Relaxed structures: RuV on amorphous ZrO2

The learned potential PET-MAD made the oxide and the electrode by melting and quenching. DFT then relaxed the atoms toward forces of 0.1 eV/Å.

A periodic stack of oxide and electrode (O84Ru45V44Zr42), relaxed in r2SCAN:
215
Lattice="10.5 0 0 0 10.5 0 0 0 25.7737" pbc="T T T"
Zr 1.918 2.623 0.085
Zr 1.937 8.238 0.128
Zr 9.602 0.445 0.259
O 0.342 9.363 0.267
Zr 7.4 3.116 0.543
Zr 9.74 5.794 0.633
O 3.211 4.149 0.761
O 3.612 6.706 1.031
O 3.18 1.329 1.117
O 0.963 6.694 1.115
O 5.662 9.832 1.095
O 0.64 4.102 1.178
O 0.596 1.52 1.442
O 6.234 7.31 1.435
O 2.963 9.239 1.509
O 5.926 1.923 1.571
O 5.863 4.561 1.622
O 8.338 9.534 1.598
O 8.575 4.413 1.801
O 8.508 1.671 1.887
Zr 2.26 5.393 2.12
O 8.992 6.882 2.159
Zr 4.529 8.125 2.371
Zr 6.909 0.219 2.527
Zr 2.073 0.386 2.626
Zr 10.142 2.85 2.778
Zr 7.167 6.026 2.801
Zr 5.325 3.27 3.15
O 0.646 9.497 3.218
Zr 9.325 8.575 3.308
O 2.86 7.106 3.44
O 3.68 4.59 3.579
O 3.764 2.004 3.698
O 0.955 4.523 3.671
O 5.557 9.524 3.684
O 5.406 6.837 3.769
O 1.164 1.857 3.904
O 6.204 1.575 4.149
O 3.035 9.958 4.128
O 6.671 4.426 4.173
O 7.795 7.407 4.233
O 8.132 10.094 4.182
O 9.23 2.301 4.625
O 0.022 7.329 4.552
Zr 2.573 3.31 4.906
Zr 1.897 8.334 4.922
Zr 4.439 0.516 5.114
Zr 4.082 6.119 5.226
Zr 6.351 8.295 5.357
Zr 7.765 1.222 5.539
Zr 0.133 5.436 5.524
O 4.069 8.191 5.676
O 2.12 6.168 5.805
O 2.827 1.546 5.967
O 0.832 3.477 6.027
O 4.339 4.162 6.034
O 0.976 9.912 6.004
Zr 0.426 1.38 6.071
O 8.759 5.197 6.237
O 6.143 10.298 6.22
O 5.917 6.45 6.283
Zr 6.844 4.608 6.449
O 6.85 2.567 6.744
Ru 10.287 7.949 6.658
O 9.124 0.619 6.871
V 1.431 6.599 7.767
Ru 3.652 8.476 7.756
V 1.445 9.472 7.842
Ru 3.66 1.491 7.88
V 8.907 6.361 7.852
Ru 7.788 8.593 7.863
Ru 1.635 3.744 8.011
V 3.9 3.979 7.957
V 5.381 10.074 8.014
V 6.156 7.034 8.192
V 6.374 2.863 8.604
Ru 1.138 1.272 8.682
V 9.44 0.483 8.758
Ru 4.008 6.147 9.028
V 9.804 3.434 9.207
Ru 10.116 8.577 9.203
Ru 7.547 4.726 9.457
Ru 3.281 10.222 9.833
Ru 10.203 6.032 9.938
Ru 2.021 7.702 9.889
Ru 6.712 9.885 10.014
V 2.945 2.357 10.126
V 1.81 4.93 10.056
Ru 5.297 1.505 10.223
V 7.874 7.613 10.174
V 8.041 1.976 10.258
V 4.622 8.112 10.37
Ru 4.579 4.086 10.53
V 1.021 10.062 10.653
Ru 0.401 1.955 11.111
Ru 5.935 6.209 11.178
Ru 9.037 10.175 11.177
V 9.748 4.011 11.455
V 6.877 3.668 11.643
Ru 3.314 6.19 11.661
V 10.036 8.051 11.773
V 4.77 10.05 11.803
Ru 8.436 5.995 11.922
V 2.314 3.706 12.251
Ru 2.527 8.858 12.315
Ru 6.861 0.698 12.422
Ru 7.048 8.486 12.354
V 2.516 0.872 12.517
V 4.713 2.181 12.461
V 0.837 5.929 12.641
V 8.937 1.818 12.743
Ru 0.318 0.142 13.183
Ru 4.482 4.529 13.302
V 4.897 7.446 13.324
Ru 0.656 3.011 13.827
Ru 6.695 5.702 13.832
Ru 7.036 2.935 13.963
V 9.023 4.386 13.969
V 8.783 7.076 13.986
V 8.557 9.752 13.989
Ru 0.53 8.178 14.092
Ru 4.846 9.991 14.148
Ru 2.813 6.793 14.351
Ru 3.275 2.151 14.474
Ru 2.39 10.082 14.916
V 2.441 4.376 15.042
V 6.554 0.73 15.191
Ru 9.3 1.637 15.181
V 0.342 5.897 15.163
Ru 6.588 8.086 15.227
V 5.269 3.385 15.323
V 0.06 10.123 15.692
Ru 4.962 5.892 15.968
V 4.01 8.414 16.028
Ru 7.937 5.714 16.202
V 9.091 8.007 16.155
Ru 10.123 3.899 16.292
V 4.064 0.844 16.389
V 7.786 3.084 16.439
Ru 1.355 1.79 16.472
Ru 1.474 7.889 16.496
Ru 7.999 10.193 16.677
Ru 3.573 3.482 17.072
V 2.844 6.336 17.426
Ru 5.426 9.653 17.388
V 10.24 6.383 17.536
V 6.543 7.128 17.472
Ru 6.142 2.005 17.612
V 1.972 10.165 17.644
V 9.82 1.101 17.75
V 1.373 4.28 17.705
V 5.699 4.34 17.772
Ru 10.33 9.224 18.046
O 3.118 6.702 19.326
O 10.058 7.062 19.255
O 2.798 0.16 19.373
O 6.77 7.094 19.439
O 10.017 1.728 19.542
Zr 1.597 1.852 19.515
O 6.366 1.422 19.57
O 1.349 3.997 19.615
O 5.405 4.773 19.556
O 5.08 9.478 19.583
O 8.717 4.212 19.844
Zr 3.415 4.717 19.86
Zr 3.168 8.674 20.081
Zr 8.111 2.213 20.204
Zr 10.382 5.251 20.347
O 3.425 2.566 20.485
Zr 7.145 5.31 20.565
Zr 4.762 0.909 20.742
Zr 6.419 8.545 20.813
O 8.354 9.242 20.84
Zr 10.143 8.301 20.937
O 1.48 9.142 21.151
O 6.848 3.373 21.266
O 8.765 6.436 21.518
O 0.853 6.67 21.594
O 4.569 7.794 21.562
O 6.335 10.419 21.792
O 2.889 4.809 21.901
O 1.424 1.724 21.992
O 3.561 10.144 21.982
O 8.802 1.544 22.148
O 0.159 4.203 22.057
O 4.938 2.178 22.427
O 6.419 5.612 22.433
Zr 3.09 2.924 22.687
O 10.105 9.473 22.781
Zr 8.13 10.14 22.793
Zr 1.471 10.407 22.875
Zr 6.266 3.594 23.231
Zr 1.412 5.632 23.199
O 7.302 8.213 23.161
Zr 9.973 2.798 23.345
O 8.364 4.054 23.284
Zr 4.156 8.443 23.443
Zr 8.113 6.173 23.535
O 4.436 4.287 24.026
O 1.506 3.672 24.105
O 2.61 6.979 24.177
O 10.179 5.829 24.346
O 2.559 9.467 24.328
O 0.435 1.117 24.442
O 3.24 1.745 24.441
O 5.298 9.831 24.406
O 5.32 7.254 24.719
O 6.258 2.161 24.831
O 8.069 10.233 24.848
O 6.836 4.8 25.065
O 9.06 2.528 25.297
O 8.27 7.075 25.394
Zr 6.837 8.553 25.503
Zr 4.8 0.924 25.564
Zr 4.856 5.423 25.637

A periodic stack of oxide and electrode (O84Ru45V44Zr42), relaxed in r2SCAN:
215
Lattice="10.5 0 0 0 10.5 0 0 0 26.396" pbc="T T T"
Zr 6.699 8.215 0.144
Zr 8.087 1.534 0.337
Zr 4.082 10.313 0.34
Zr 3.72 3.22 0.451
O 0.436 5.096 0.519
O 7.298 3.439 0.828
O 7.269 10.18 0.802
O 1.851 2.402 0.991
O 6.004 6.421 1.146
Zr 10.041 6.677 1.081
O 9.781 2.569 1.152
O 4.928 8.738 1.316
O 2.268 10.09 1.356
O 4.643 1.376 1.614
O 2.34 7.358 1.708
O 10.281 0.002 1.814
O 3.917 4.721 1.802
O 8.153 7.972 1.783
O 8.761 5.401 2.198
Zr 4.223 7.017 2.215
O 7.761 1.439 2.523
Zr 8.406 9.795 2.546
Zr 0.741 1.862 2.624
Zr 8.053 3.515 2.833
O 10.422 7.605 2.974
Zr 1.647 8.816 2.959
Zr 5.705 1.141 3.467
O 5.992 3.182 3.471
O 2.426 2.812 3.68
O 6.648 9.86 3.674
O 9.899 2.969 3.777
Zr 3.994 4.266 3.806
O 3.489 8.43 3.762
O 5.108 6.064 3.901
Zr 8.83 6.497 3.938
O 1.288 0.335 3.97
O 2.529 5.496 4.379
O 9.162 9.995 4.5
O 8.093 4.672 4.566
O 4.091 0.53 4.715
O 7.563 7.628 4.981
O 10.222 5.885 5.222
O 1.324 8.502 5.328
O 6.664 1.241 5.51
Zr 2.732 1.904 5.494
O 4.295 3.262 5.599
Zr 9.847 3.841 5.73
Zr 5.817 6.776 5.677
Zr 7.394 9.824 5.72
Zr 3.515 9.209 5.75
Zr 0.208 10.356 5.774
O 0.529 2.016 5.939
Zr 1.644 6.397 5.852
O 5.55 8.86 6.065
O 3.666 7.085 6.245
O 2.194 0.118 6.482
Zr 6.174 2.975 6.637
O 8.237 3.28 6.836
O 6.193 5.156 6.777
O 1.161 4.642 6.883
O 9.115 9.965 7.062
Ru 0.755 2.679 8.002
Ru 6.107 8.312 8.051
V 3.615 6.979 8.174
V 2.508 0.676 8.256
Ru 5.455 0.802 8.298
V 6.186 5.937 8.521
Ru 3.562 2.837 8.632
V 8.329 9.225 8.637
V 8.576 3.658 8.689
V 1.659 5.023 8.68
Ru 9.114 5.802 9.001
Ru 3.713 9.1 8.99
V 1.072 8.046 9.138
V 10.156 1.1 9.231
V 5.9 2.632 9.537
Ru 4.279 5.142 9.748
Ru 5.912 9.573 10.216
Ru 1.626 10.291 10.171
V 7.78 0.502 10.318
V 4.127 0.89 10.378
V 2.006 2.396 10.362
Ru 0.122 3.865 10.439
Ru 7.554 7.33 10.405
Ru 9.66 9.148 10.54
Ru 2.609 7.226 10.635
V 0.078 6.52 10.74
Ru 8.139 2.684 10.847
V 6.517 4.774 10.912
V 5.211 7.38 10.887
V 2.308 5.036 11.473
Ru 10.355 1.155 11.654
Ru 8.705 5.237 11.694
Ru 4.102 3.079 11.752
Ru 5.887 1.134 11.9
Ru 3.776 9.376 11.945
V 1.159 8.837 12.151
Ru 7.306 9.287 12.335
Ru 4.645 5.597 12.485
V 2.415 0.87 12.676
Ru 9.245 7.524 12.749
Ru 1.452 3.125 12.774
V 9.477 3.343 12.895
V 6.902 6.54 13.04
Ru 6.615 3.528 13.076
V 0.507 5.688 13.157
V 9.614 10.041 13.182
V 2.989 7.244 13.35
V 7.872 1.325 13.355
Ru 5.277 8.172 13.795
V 4.564 2.2 13.995
V 3.137 4.445 14.036
Ru 6.048 0.061 14.31
Ru 10.42 1.543 14.304
Ru 8.574 5.178 14.435
Ru 0.764 8.073 14.356
Ru 3.279 10.021 14.467
V 7.99 8.693 14.65
V 0.708 3.884 15.136
Ru 2.389 1.972 15.24
V 6.115 4.605 15.184
Ru 4.37 6.287 15.268
V 8.677 2.999 15.378
V 0.885 10.196 15.358
Ru 1.727 5.928 15.554
Ru 6.478 2.228 15.829
V 9.739 6.726 15.847
V 8.391 0.414 15.923
Ru 7.041 6.93 15.944
V 3.116 8.205 16.14
Ru 3.859 3.863 16.417
Ru 5.662 9.118 16.39
V 4.353 1.043 16.509
Ru 0.087 1.799 16.974
Ru 0.743 8.176 17.07
Ru 2.358 0.078 17.244
Ru 8.515 8.956 17.221
Ru 7.559 4.516 17.264
Ru 10.326 4.597 17.301
V 5.201 6.376 17.581
V 1.878 3.297 17.741
V 2.778 6.169 17.681
V 5.527 3.303 17.924
V 8.331 2.204 17.959
Ru 6.458 0.618 18.096
V 4.119 9.219 18.12
V 10.41 10.15 18.067
V 8.576 6.439 18.237
V 6.715 8.232 18.58
Ru 6.081 5.532 19.361
O 2.156 6.55 19.384
O 1.864 3.38 19.677
O 5.155 3.5 19.78
O 10.437 0.033 19.908
O 8.6 2.014 19.913
Zr 0.666 5.246 19.944
O 9.522 6.359 19.86
O 3.668 9.166 19.961
Zr 0.151 2.169 20.234
Zr 8.076 10.299 20.314
O 6.253 0.966 20.382
O 6.809 8.672 20.396
Zr 3.495 7.264 20.734
Zr 6.963 3.107 20.781
Zr 4.477 0.155 21.102
O 3.241 1.658 21.063
O 4.869 5.863 21.146
Zr 8.045 7.073 21.126
Zr 3.557 3.675 21.155
O 10.163 3.88 21.274
O 9.29 8.704 21.256
O 7.504 5.01 21.595
O 2.236 5.233 21.607
Zr 0.537 9.61 21.722
O 1.848 8.009 21.792
O 10.457 1.181 22.137
O 5.398 3.569 22.34
O 4.529 8.811 22.381
O 7.731 10.395 22.519
O 7.884 2.515 22.587
O 2.377 10.249 22.647
O 6.737 7.471 22.684
O 9.237 6.391 22.941
O 5.013 0.815 23.071
O 2.948 3.253 23.116
Zr 9.014 4.268 23.104
Zr 5.805 5.808 23.176
O 3.801 6.482 23.541
Zr 6.282 9.368 23.518
Zr 9.067 0.958 23.718
Zr 2.827 8.378 23.669
O 10.335 9.503 23.674
Zr 2.771 1.348 23.785
Zr 2.144 5.196 23.777
Zr 5.849 2.535 24.079
O 0.311 4.508 24.077
O 7.176 4.501 24.178
O 1.336 7.088 24.228
Zr 9.597 7.688 24.422
O 9.236 2.811 24.798
O 7.839 8.725 24.783
O 7.111 1.257 24.896
O 1.168 1.464 24.944
O 5.999 6.676 25.049
O 2.605 9.729 25.23
O 5.29 9.374 25.276
O 4.088 1.584 25.386
O 2.485 4.117 25.521
O 5.219 3.887 25.553
O 9.436 0.406 25.691
Zr 0.466 3.361 25.943
O 8.601 6.426 25.93
Zr 6.865 5.162 26.195
Zr 0.744 10.198 26.232
O 0.036 8.305 26.258

A periodic stack of oxide and electrode (O84Ru45V44Zr42), relaxed in r2SCAN:
215
Lattice="10.5 0 0 0 10.5 0 0 0 26.0156" pbc="T T T"
Zr 7.886 9.38 0.018
O 3.744 3.049 0.059
O 8.739 4.277 0.073
O 4.205 10.33 0.087
Zr 1.875 5.614 0.192
Zr 6.095 6.25 0.151
Zr 7.643 2.517 0.361
O 0.448 0.868 0.651
O 4.077 6.481 0.706
Zr 1.858 2.373 0.769
O 8.216 0.687 1.029
O 5.763 1.702 0.962
O 1.749 7.564 1.011
O 6.297 4.336 1.109
O 7.835 6.68 1.262
O 6.329 9.074 1.345
O 0.094 5.792 1.677
O 9.159 9.018 1.823
Zr 4.69 3.421 1.935
O 2.441 4.256 1.863
O 3.212 1.336 1.987
Zr 8.78 5.045 2.121
O 3.736 8.873 2.131
Zr 5.028 0.101 2.227
Zr 9.743 0.677 2.327
O 8.587 2.846 2.339
Zr 0.322 7.78 2.505
O 0.787 2.172 2.778
O 5.836 6.801 2.84
Zr 3.814 7.024 2.793
Zr 7.389 8.131 2.869
O 0.781 9.827 3.074
O 5.282 2.143 3.378
O 1.866 6.583 3.584
O 9.204 7.107 3.602
O 6.636 10.065 3.554
Zr 2.155 0.816 3.715
O 4.482 4.685 3.67
Zr 1.511 4.307 3.803
O 7.396 4.703 3.829
O 10.036 4.367 3.962
O 3.963 10.484 4.187
O 8.98 0.9 4.303
O 2.665 2.734 4.438
Zr 8.53 3.051 4.505
O 4.199 7.182 4.833
Zr 6.071 5.951 4.876
O 7.049 7.835 4.897
Zr 4.643 2.972 5.14
Zr 7.151 0.087 5.377
O 6.821 2.146 5.502
O 1.702 0.2 5.659
O 1.949 4.973 5.735
Zr 2.302 7.014 5.727
Zr 8.935 7.406 5.798
O 0.438 7.754 5.794
Zr 10.297 0.479 6.243
O 9.703 2.483 6.157
O 7.859 5.732 6.206
O 5.399 4.554 6.299
O 8.712 9.521 6.272
Zr 3.797 10.207 6.253
O 4.077 1.693 6.545
O 5.798 9.899 6.663
O 2.922 8.508 7.069
Ru 6.929 3.144 7.434
V 1.841 5.03 7.664
V 9.249 2.693 7.999
Ru 0.161 7.134 7.97
V 8.123 5.646 8.096
V 5.392 4.933 8.311
V 8.833 9.13 8.411
V 1.978 9.734 8.373
Ru 3.648 1.238 8.62
V 2.904 7.161 8.602
V 5.81 10.224 8.59
Ru 10.231 0.525 8.789
Ru 6.331 7.409 8.824
V 1.348 2.522 8.972
Ru 10.251 4.651 9.011
V 5.687 2.557 9.246
Ru 3.277 4.185 9.242
Ru 7.635 0.936 9.429
Ru 7.765 3.815 9.916
Ru 4.005 9.317 9.944
Ru 8.94 7.216 9.952
V 0.759 8.554 10.014
V 1.392 6.025 10.213
Ru 4.307 6.482 10.4
V 6.928 8.959 10.408
Ru 1.687 0.499 10.499
V 6.84 6.04 10.664
V 3.491 2.136 10.899
V 9.633 2.144 10.9
Ru 1.279 3.467 11.173
Ru 5.352 3.905 11.234
Ru 9.327 9.863 11.191
V 5.54 0.76 11.299
V 9.552 5.079 11.431
V 3.252 4.896 11.893
V 2.753 7.555 11.896
Ru 7.421 2.17 11.968
Ru 10.477 7.404 12.089
Ru 5.232 8.457 12.142
V 3.53 10.264 12.285
Ru 7.84 7.557 12.402
Ru 7.524 4.636 12.744
V 7.267 10.229 12.697
V 1.328 1.479 12.779
Ru 1.181 9.58 12.775
Ru 1.173 5.516 13.039
Ru 3.349 2.711 13.187
V 5.577 6.398 13.335
Ru 9.594 0.985 13.414
V 10.172 3.587 13.351
V 9.299 8.959 13.823
Ru 5.398 1.244 14.004
V 5.573 3.798 13.997
V 9.107 6.092 14.099
Ru 3.547 5.274 14.234
Ru 3.005 8.238 14.216
V 7.838 2.317 14.361
V 5.288 9.303 14.404
V 3.077 0.448 14.627
Ru 0.534 7.643 14.966
Ru 1.16 2.476 15.137
V 0.919 10.204 15.226
Ru 7.574 10.314 15.161
Ru 7.053 5.143 15.395
Ru 0.735 5.033 15.487
V 7.495 7.809 15.479
V 3.588 2.885 15.627
Ru 5.098 7.076 15.632
Ru 9.14 3.657 15.874
V 2.595 6.313 16.155
Ru 9.655 1.096 16.316
Ru 6.437 2.632 16.327
V 5.047 0.618 16.494
V 9.749 8.833 16.603
V 3.272 9.071 16.597
Ru 4.776 4.716 16.727
V 9.261 6.027 16.772
V 2.168 1.059 16.957
Ru 5.859 9.051 17.152
Ru 1.926 4.001 17.539
V 8.047 10.44 17.55
V 6.429 6.322 17.707
Ru 4.032 2.268 17.857
V 10.473 3.048 17.891
Ru 7.635 4.315 17.866
V 1.319 7.567 17.919
Ru 3.827 7.196 17.997
Ru 0.871 9.858 18.013
Ru 8.227 7.784 18.088
Zr 6.152 1.337 19.262
O 8 0.417 19.353
O 2.821 4.575 19.441
O 5.449 6.482 19.389
O 7.024 3.241 19.505
Zr 4.836 4.503 19.636
O 1.219 6.986 19.726
O 10.481 3.057 19.931
O 4.509 2.458 20.025
O 0.253 10.257 20.038
Zr 5.46 8.474 20.055
O 7.668 8.278 20.157
Zr 1.051 5.018 20.312
O 5.306 10.438 20.576
Zr 8.486 3.523 20.877
O 9.522 5.326 20.853
Zr 1.633 8.762 20.863
Zr 8.852 9.896 20.9
O 3.623 7.978 21.018
O 2.501 0.111 21.188
Zr 0.752 1.468 21.221
O 6.986 5.024 21.334
O 9.031 1.558 21.517
Zr 8.106 6.702 21.502
Zr 4.078 1.326 21.702
O 2.352 2.56 21.716
O 9.816 8.182 21.681
O 4.506 5.06 21.842
O 6.362 2.198 21.938
O 1.923 5.258 22.081
O 6.106 7.664 22.077
O 7.581 9.986 22.479
O 0.205 0.091 22.674
Zr 3.493 6.645 22.66
O 1.711 7.79 22.674
O 0.299 3.324 23.027
O 8.188 3.666 23.033
Zr 5.979 4.071 22.961
Zr 7.753 1.417 23.275
O 4.636 0.195 23.355
O 4.216 2.809 23.375
O 8.934 6.354 23.357
Zr 2.261 3.647 23.533
Zr 5.902 9.038 23.531
Zr 10.457 7.809 23.694
O 4.157 7.979 24.203
Zr 9.664 4.495 24.273
O 2.916 5.436 24.43
O 6.002 5.378 24.451
Zr 0.439 0.435 24.64
O 6.486 2.615 24.619
O 2.12 1.619 24.72
O 6.789 0.1 24.801
O 9.112 1.774 24.787
O 9.505 9.236 24.805
O 0.374 6.223 24.878
O 1.579 9.236 24.92
Zr 4.728 1.509 25.033
O 6.8 7.938 25.011
O 1.011 3.849 25.522
Zr 3.197 8.657 25.901

A periodic stack of oxide and electrode (O84Ru45V44Zr42), relaxed in r2SCAN:
215
Lattice="10.5 0 0 0 10.5 0 0 0 26.2965" pbc="T T T"
O 4.68 2.473 0.095
Zr 8.875 9.137 0.448
Zr 9.936 4.069 0.477
Zr 6.997 5.691 0.488
Zr 3.77 7.357 0.471
O 2.708 0.482 0.561
O 5.009 9.059 0.637
O 8.67 2.313 0.687
O 1.165 2.808 0.696
Zr 6.597 2.318 1.138
O 2.087 8.303 1.103
O 0.088 0.004 1.193
O 5.191 6.168 1.276
O 7.423 7.826 1.278
O 0.765 5.209 1.415
O 9.966 7.872 1.61
O 3.231 4.021 1.767
O 6.32 4.144 1.932
O 8.515 5.37 1.871
O 7.991 10.289 1.856
O 5.366 0.897 1.998
Zr 2.052 10.021 2.308
Zr 6.107 9.394 2.404
Zr 1.2 6.873 2.453
Zr 9.515 1.283 2.553
O 9.9 3.315 2.689
O 3.446 6.968 2.769
Zr 1.518 3.457 2.879
O 1.224 1.289 3.128
Zr 4.406 5.043 3.053
Zr 8.554 7.312 3.106
O 7.562 2.112 3.188
O 4.008 9.645 3.256
Zr 7.838 4.166 3.516
O 1.923 5.262 3.715
O 6.484 7.887 3.706
O 1.573 8.718 3.776
O 3.816 3.067 3.969
O 10.41 6.805 3.977
Zr 4.51 1.149 4.203
O 5.96 4.506 4.306
O 6.368 10.442 4.364
O 8.159 5.867 4.526
O 8.872 8.775 4.457
O 9.573 1.046 4.572
Zr 3.461 7.914 4.702
O 1.048 3.267 4.975
O 3.888 5.771 5.12
O 2.886 0.639 5.154
Zr 7.69 1.438 5.367
Zr 1.015 1.266 5.496
O 8.241 3.462 5.575
Zr 6.932 8.744 5.618
Zr 10.427 8.005 5.704
O 5.572 2.033 5.755
Zr 1.752 5.118 5.788
Zr 4.872 4.037 6
O 1.985 7.406 6.009
O 4.927 8.476 5.964
O 0.484 9.883 6.386
O 10.445 5.827 6.468
O 7.852 10.304 6.55
Zr 8.419 5.369 6.569
O 8.39 7.503 6.554
O 2.937 3.75 6.736
O 6.307 5.222 6.927
Ru 8.318 2.863 7.741
Ru 5.633 1.773 8.008
Ru 1.947 2.327 8.1
Ru 5.089 8.869 8.135
V 0.958 10.126 8.207
Ru 2.399 8.068 8.333
V 7.783 0.096 8.418
Ru 8.374 7.905 8.512
V 6.318 4.362 8.57
Ru 3.161 4.741 8.589
Ru 3.239 0.119 8.745
Ru 0.329 5.187 8.735
V 10.17 2.073 8.808
V 4.848 6.306 9.349
V 4.254 2.6 9.631
Ru 10.437 7.602 9.719
Ru 9.56 10.144 9.791
V 5.523 0.226 9.929
V 7.296 2.119 9.916
V 7.876 6.035 9.853
V 6.597 8.45 9.867
V 1.516 3.852 10.195
Ru 8.991 3.877 10.234
Ru 2.199 6.457 10.302
V 3.922 8.527 10.32
Ru 1.16 1.364 10.632
Ru 1.662 9.252 10.658
Ru 6.388 4.139 10.98
V 3.867 4.603 11.225
Ru 3.592 0.567 11.27
V 10.224 5.766 11.254
Ru 7.346 0.094 11.379
Ru 5.972 6.793 11.575
V 8.532 8.042 11.665
V 5.349 2.1 12.103
V 3.428 6.831 12.223
Ru 9.871 0.212 12.312
V 0.13 2.877 12.308
Ru 8.202 2.516 12.426
V 0.543 8.134 12.387
V 5.582 9.196 12.383
Ru 2.839 2.81 12.474
Ru 8.171 5.283 12.616
Ru 1.304 5.171 12.777
V 1.539 0.599 13.028
Ru 3.236 9.185 13.04
V 5.519 4.879 13.177
Ru 8.076 9.259 13.739
Ru 6.506 0.865 13.879
V 9.832 6.853 14
V 7.092 7.072 14.043
V 4 0.664 14.103
V 3.226 4.889 14.227
Ru 4.748 7.213 14.241
V 9.68 4.06 14.267
Ru 1.922 7.387 14.299
V 7.152 3.239 14.398
V 9.519 1.348 14.508
Ru 10.427 9.387 14.656
Ru 4.567 2.861 14.801
Ru 1.636 2.569 14.931
V 5.976 9.39 15.134
V 1.699 0.099 15.532
Ru 1.02 5.247 15.6
Ru 8.217 5.457 15.59
V 5.609 4.96 15.653
Ru 3.585 8.978 15.877
V 8.407 8.19 16.054
V 6.162 1.342 16.367
Ru 3.368 6.416 16.396
V 0.883 7.823 16.441
Ru 8.075 2.7 16.538
Ru 3.674 1.118 16.692
V 5.955 7.287 16.663
Ru 10.228 1.112 16.812
V 10.325 3.704 16.76
V 2.946 3.855 16.802
Ru 5.377 3.357 17.515
Ru 9.831 6.403 17.533
Ru 5.775 9.807 17.478
Ru 9.606 9.153 17.801
V 1.866 2.047 17.85
V 7.417 4.979 17.863
Ru 1.691 9.815 17.869
V 4.65 5.458 18.106
V 7.945 0.199 18.172
V 3.179 8.234 18.197
V 1.488 5.647 18.255
Ru 7.29 7.447 18.38
O 4.416 8.938 19.584
O 0.6 10.149 19.583
O 2.466 2.064 19.706
O 7.959 4.809 19.678
O 2.208 7.262 19.698
Zr 3.586 0.364 19.929
O 1.379 4.696 19.948
O 4.401 5.6 20.021
O 7.882 0.291 20.095
Zr 0.276 8.035 20.093
Zr 3.199 3.885 20.225
O 6.259 7.382 20.348
Zr 9.859 4.638 20.362
O 8.904 2.575 20.626
Zr 6.413 9.354 20.697
O 5.431 0.723 20.886
Zr 9.982 0.735 20.876
Zr 6.444 5.438 20.855
Zr 3.925 7.375 20.984
O 5.713 3.565 21.238
O 9.95 6.497 21.246
Zr 7.091 2.036 21.372
O 2.696 10.083 21.482
O 9.961 9.305 21.64
O 0.76 1.627 22.052
O 2.708 4.171 22.208
O 4.863 8.752 22.198
O 10.065 4.148 22.341
O 2.486 7.436 22.47
O 7.322 8.723 22.474
O 7.612 5.445 22.627
O 4.952 6.12 22.574
O 8.439 0.832 22.76
Zr 1.167 3.194 23.155
O 6.989 2.743 23.333
Zr 2.972 9.335 23.306
Zr 9.013 9.337 23.446
Zr 9.662 5.832 23.519
Zr 3.034 5.876 23.795
Zr 6.131 4.563 23.862
O 9.968 7.713 24.012
Zr 5.93 8.21 23.976
O 1.108 5.19 24.096
O 4.663 10.1 24.311
O 4.225 4.268 24.392
O 1.554 10.107 24.422
Zr 8.21 1.831 24.694
O 2.255 2.304 24.694
O 3.855 7.721 24.654
O 10.124 2.674 24.836
O 6.286 6.402 24.966
O 7.574 8.853 25.022
O 9.454 0.085 25.16
O 9.047 5.361 25.448
Zr 0.9 0.993 25.704
O 6.916 3.867 25.69
O 6.695 1 25.781
O 2.914 5.72 25.923
Zr 4.616 0.442 26.11
Zr 3.087 3.617 26.095
